Relaxed structures: P63mc CdS(0001)A on P-3m1 Li2CeP2(0001)

4 cells of CdS(0001)A on 4 of Li2CeP2(0001), with [1-210] along [11-20]; the film is strained by −0.2% and −0.2% in the plane and +0.2% along its normal. The learned potential PET-MAD placed the film on the substrate, for up to three pairs of terminations. DFT then relaxed up to 6 Å on each side of the interface, with the rest of the substrate held and the rest of the film rigid, and the same atoms of each slab alone.

The interface (28 Cd, 16 Ce, 32 Li, 32 P and 28 S atoms), relaxed in r2SCAN+rVV10:
136
Lattice="8.2784 0 0 -4.1392 7.1693 0 0 0 61.44" pbc="T T F"
Li 2.075 1.203 6.544
Li 6.214 1.203 6.544
Li 0.005 4.787 6.544
Li 4.144 4.787 6.544
P 0.005 2.396 7.398
P 4.144 2.396 7.398
P -2.064 5.981 7.398
P 2.075 5.981 7.398
Ce 0.007 0.005 8.945
Ce 4.146 0.005 8.945
Ce -2.063 3.59 8.945
Ce 2.077 3.59 8.945
P 2.073 1.197 10.471
P 6.212 1.197 10.471
P 0.003 4.781 10.471
P 4.142 4.781 10.471
Li 0 2.39 11.425
Li 4.139 2.39 11.425
Li -2.07 5.974 11.425
Li 2.07 5.974 11.425
Li 2.07 1.195 13.025
Li 6.209 1.195 13.025
Li 0 4.78 13.025
Li 4.139 4.78 13.025
P 0 2.39 14.002
P 4.139 2.39 14.002
P -2.07 5.974 14.002
P 2.07 5.974 14.002
Ce 0 0 15.54
Ce 4.139 0 15.54
Ce -2.07 3.585 15.54
Ce 2.07 3.585 15.54
P 2.07 1.195 17.077
P 6.209 1.195 17.077
P 0 4.78 17.077
P 4.139 4.78 17.077
Li 0 2.39 18.054
Li 4.139 2.39 18.054
Li -2.07 5.974 18.054
Li 2.07 5.974 18.054
Li 2.07 1.195 19.654
Li 6.209 1.195 19.654
Li 0 4.78 19.654
Li 4.139 4.78 19.654
P 0 2.39 20.631
P 4.139 2.39 20.631
P -2.07 5.974 20.631
P 2.07 5.974 20.631
Ce 0 0 22.169
Ce 4.139 0 22.169
Ce -2.07 3.585 22.169
Ce 2.07 3.585 22.169
P 2.07 1.195 23.707
P 6.209 1.195 23.707
P 0 4.78 23.707
P 4.139 4.78 23.707
Li 0 2.39 24.684
Li 4.139 2.39 24.684
Li -2.07 5.974 24.684
Li 2.07 5.974 24.684
Li 2.07 1.195 26.284
Li 6.209 1.195 26.284
Li 0 4.78 26.284
Li 4.139 4.78 26.284
P 2.07 5.973 27.233
P -0.016 2.398 27.252
P 4.155 2.398 27.252
P -2.07 5.954 27.252
Ce 2.069 3.584 28.756
Ce 6.208 3.583 28.82
Ce 0.001 7.167 28.754
Ce 4.137 7.167 28.755
P 2.069 1.191 30.142
P 6.208 1.191 30.355
P 0 4.778 30.355
P 4.137 4.778 30.356
Li 0.152 2.297 31.317
Li 3.988 2.299 31.316
Li 2.069 5.971 31.285
Li -2.072 6.141 31.313
Cd 6.206 1.321 33.113
Cd -0.115 4.715 33.114
Cd 4.243 4.717 33.116
S 0.157 2.297 33.671
S 3.98 2.301 33.671
S 2.065 5.973 33.708
S -2.075 6.156 33.672
Cd 0.022 2.361 36.184
Cd 4.116 2.361 36.184
Cd -2.071 5.981 36.184
Cd 2.069 5.96 36.278
S 6.207 1.197 37.038
S -0.015 4.757 37.038
S 4.15 4.756 37.038
S 2.068 1.178 37.073
Cd 2.062 1.181 39.581
Cd 6.201 1.181 39.581
Cd -0.008 4.766 39.581
Cd 4.131 4.766 39.581
S -0.008 2.376 40.431
S 4.131 2.376 40.431
S -2.078 5.961 40.431
S 2.062 5.961 40.431
Cd -0.008 2.376 42.969
Cd 4.131 2.376 42.969
Cd -2.077 5.961 42.969
Cd 2.062 5.961 42.969
S 2.062 1.181 43.82
S 6.201 1.181 43.82
S -0.008 4.766 43.82
S 4.131 4.766 43.82
Cd 2.062 1.181 46.358
Cd 6.201 1.181 46.358
Cd -0.008 4.766 46.358
Cd 4.131 4.766 46.358
S -0.008 2.376 47.209
S 4.131 2.376 47.209
S -2.078 5.961 47.209
S 2.062 5.961 47.209
Cd -0.008 2.376 49.746
Cd 4.131 2.376 49.746
Cd -2.077 5.961 49.746
Cd 2.062 5.961 49.746
S 2.055 1.184 50.523
S 6.206 1.185 50.516
S -0.008 4.761 50.518
S 4.132 4.766 50.722
Cd 1.885 1.27 53.028
Cd 6.373 1.275 53.02
Cd -0.006 4.564 53.024
Cd 4.137 4.759 53.33
S 4.128 2.273 53.973
S -1.994 6.001 53.98
S 1.985 6.002 53.958
S -0.013 2.371 54.147
Cd 0.002 7.147 54.938

The strained slab of P63mc CdS(0001)A alone (28 Cd and 28 S atoms), relaxed in r2SCAN+rVV10:
56
Lattice="8.2784 0 0 -4.1392 7.1693 0 0 0 34.56" pbc="T T F"
Cd 6.203 1.347 6.598
Cd -0.137 4.695 6.604
Cd 4.287 4.689 6.601
S 0.185 2.271 6.652
S 3.943 2.272 6.652
S 2.074 5.964 6.71
S -2.068 6.192 6.661
Cd 0.047 2.345 9.172
Cd 4.083 2.344 9.172
Cd -2.071 6.017 9.181
Cd 2.07 5.961 9.29
S 2.065 1.181 10.121
S 6.205 1.206 10.059
S -0.021 4.752 10.059
S 4.157 4.751 10.059
Cd 2.06 1.175 12.605
Cd 6.199 1.175 12.605
Cd -0.01 4.76 12.605
Cd 4.13 4.76 12.605
S -0.009 2.37 13.456
S 4.13 2.37 13.456
S -2.079 5.954 13.456
S 2.06 5.954 13.456
Cd -0.01 2.37 15.994
Cd 4.13 2.37 15.994
Cd -2.079 5.954 15.994
Cd 2.06 5.954 15.994
S 2.06 1.175 16.844
S 6.199 1.175 16.844
S -0.01 4.76 16.844
S 4.13 4.76 16.844
Cd 2.06 1.175 19.382
Cd 6.199 1.175 19.382
Cd -0.01 4.76 19.382
Cd 4.13 4.76 19.382
S -0.009 2.37 20.233
S 4.13 2.37 20.233
S -2.079 5.954 20.233
S 2.06 5.954 20.233
Cd -0.01 2.37 22.771
Cd 4.13 2.37 22.771
Cd -2.079 5.954 22.771
Cd 2.06 5.954 22.771
S 2.053 1.177 23.547
S 6.204 1.178 23.541
S -0.01 4.755 23.542
S 4.13 4.759 23.746
Cd 6.371 1.268 26.044
Cd -0.008 4.557 26.048
Cd 1.883 1.264 26.053
Cd 4.135 4.752 26.355
S 4.126 2.267 26.997
S -1.996 5.995 27.004
S 1.984 5.995 26.983
S -0.015 2.365 27.172
Cd 0 7.141 27.962

The interface (28 Cd, 16 Ce, 32 Li, 32 P and 28 S atoms), relaxed in r2SCAN+rVV10:
136
Lattice="8.2784 0 0 -4.1392 7.1693 0 0 0 61.44" pbc="T T F"
Li 2.075 1.203 6.782
Li 6.214 1.203 6.782
Li 0.005 4.787 6.782
Li 4.144 4.787 6.782
P 0.005 2.396 7.636
P 4.144 2.396 7.636
P -2.064 5.981 7.636
P 2.075 5.981 7.636
Ce 0.007 0.005 9.183
Ce 4.146 0.005 9.183
Ce -2.063 3.59 9.183
Ce 2.077 3.59 9.183
P 2.073 1.197 10.709
P 6.212 1.197 10.709
P 0.003 4.781 10.709
P 4.142 4.781 10.709
Li 0 2.39 11.663
Li 4.139 2.39 11.663
Li -2.07 5.974 11.663
Li 2.07 5.974 11.663
Li 2.07 1.195 13.263
Li 6.209 1.195 13.263
Li 0 4.78 13.263
Li 4.139 4.78 13.263
P 0 2.39 14.24
P 4.139 2.39 14.24
P -2.07 5.974 14.24
P 2.07 5.974 14.24
Ce 0 0 15.778
Ce 4.139 0 15.778
Ce -2.07 3.585 15.778
Ce 2.07 3.585 15.778
P 2.07 1.195 17.315
P 6.209 1.195 17.315
P 0 4.78 17.315
P 4.139 4.78 17.315
Li 0 2.39 18.292
Li 4.139 2.39 18.292
Li -2.07 5.974 18.292
Li 2.07 5.974 18.292
Li 2.07 1.195 19.892
Li 6.209 1.195 19.892
Li 0 4.78 19.892
Li 4.139 4.78 19.892
P 0 2.39 20.869
P 4.139 2.39 20.869
P -2.07 5.974 20.869
P 2.07 5.974 20.869
Ce 0 0 22.407
Ce 4.139 0 22.407
Ce -2.07 3.585 22.407
Ce 2.07 3.585 22.407
P 2.07 1.195 23.945
P 6.209 1.195 23.945
P 0 4.78 23.945
P 4.139 4.78 23.945
Li 0 2.39 24.922
Li 4.139 2.39 24.922
Li -2.07 5.974 24.922
Li 2.07 5.974 24.922
Li 2.07 1.195 26.522
Li 6.209 1.195 26.522
Li 0 4.78 26.522
Li 4.139 4.78 26.522
P 0.046 2.414 27.483
P 4.128 2.374 27.526
P -2.08 5.968 27.506
P 2.05 5.971 27.525
Ce -0.005 0.05 28.957
Ce -2.027 3.553 28.961
Ce -0.026 7.151 29.029
Ce 2.101 3.602 29.109
P 4.301 4.875 30.455
P 2.032 1.075 30.727
P -0.117 4.805 30.726
P 6.228 1.203 30.768
Li 4.152 2.182 31.534
Li 0.009 2.391 31.496
Li 1.909 6.082 31.536
Li -2.119 5.943 31.57
S 2.924 4.067 31.842
Cd 2.047 1.155 33.324
Cd -0.042 4.775 33.323
Cd 6.27 1.229 33.361
Cd 3.955 4.671 34.141
S 0.04 2.407 34.314
S -2.163 5.915 34.303
S 4.136 2.176 34.462
S 1.884 6.073 34.46
Cd -0.061 2.343 36.88
Cd -2.107 5.942 36.886
Cd 4.08 2.313 36.983
Cd 1.984 5.944 36.982
S 2.007 1.149 37.762
S 6.146 1.149 37.762
S -0.063 4.734 37.762
S 4.076 4.734 37.762
Cd 2.007 1.149 40.3
Cd 6.146 1.149 40.3
Cd -0.063 4.734 40.3
Cd 4.076 4.734 40.3
S -0.063 2.344 41.15
S 4.076 2.344 41.15
S -2.132 5.929 41.15
S 2.007 5.929 41.15
Cd -0.063 2.344 43.688
Cd 4.076 2.344 43.688
Cd -2.132 5.928 43.688
Cd 2.007 5.928 43.688
S 2.007 1.149 44.539
S 6.146 1.149 44.539
S -0.063 4.734 44.539
S 4.076 4.734 44.539
Cd 2.007 1.149 47.077
Cd 6.146 1.149 47.077
Cd -0.063 4.734 47.077
Cd 4.076 4.734 47.077
S -0.063 2.344 47.927
S 4.076 2.344 47.927
S -2.132 5.929 47.927
S 2.007 5.929 47.927
Cd -0.063 2.333 50.467
Cd 4.059 2.334 50.467
Cd -2.139 5.933 50.467
Cd 1.999 5.922 50.467
S 1.999 1.144 51.258
S 6.138 1.137 51.31
S -0.065 4.731 51.312
S 4.064 4.732 51.314
Cd 1.999 1.14 53.821
Cd 6.138 1.581 53.799
Cd -0.459 4.499 53.803
Cd 4.448 4.5 53.804
S -0.025 2.303 54.792
S 4.023 2.304 54.789
S -2.144 5.974 54.787

The strained slab of P63mc CdS(0001)A alone (28 Cd and 28 S atoms), relaxed in r2SCAN+rVV10:
56
Lattice="8.2784 0 0 -4.1392 7.1693 0 0 0 36" pbc="T T F"
S 2.009 3.544 6.512
Cd 2.007 1.396 7.988
Cd 0.151 4.617 7.987
Cd 3.868 4.618 7.989
S -2.128 5.931 8.59
Cd 6.142 1.159 9.015
S -0.049 2.355 9.188
S 4.059 2.359 9.195
S 2.011 5.922 9.187
Cd -2.131 5.927 11.294
Cd -0.037 2.357 11.695
Cd 4.052 2.357 11.701
Cd 2.007 5.898 11.693
S 2.006 1.149 12.442
S 6.145 1.149 12.442
S -0.064 4.733 12.442
S 4.075 4.733 12.442
Cd 2.005 1.149 14.98
Cd 6.145 1.149 14.98
Cd -0.064 4.734 14.98
Cd 4.075 4.734 14.98
S -0.064 2.344 15.831
S 4.075 2.344 15.831
S -2.134 5.928 15.831
S 2.005 5.928 15.831
Cd -0.064 2.344 18.369
Cd 4.075 2.344 18.369
Cd -2.134 5.928 18.369
Cd 2.006 5.928 18.369
S 2.006 1.149 19.219
S 6.145 1.149 19.219
S -0.064 4.733 19.219
S 4.075 4.733 19.219
Cd 2.005 1.149 21.757
Cd 6.145 1.149 21.757
Cd -0.064 4.734 21.757
Cd 4.075 4.734 21.757
S -0.064 2.344 22.608
S 4.075 2.344 22.608
S -2.134 5.928 22.608
S 2.005 5.928 22.608
Cd -0.064 2.333 25.147
Cd 4.058 2.334 25.147
Cd -2.141 5.933 25.148
Cd 1.998 5.921 25.147
S 1.998 1.144 25.939
S 6.136 1.137 25.991
S -0.066 4.73 25.992
S 4.063 4.732 25.994
Cd 1.997 1.14 28.502
Cd 6.137 1.581 28.48
Cd -0.46 4.499 28.483
Cd 4.447 4.5 28.484
S -0.026 2.302 29.472
S 4.021 2.304 29.469
S -2.145 5.974 29.467
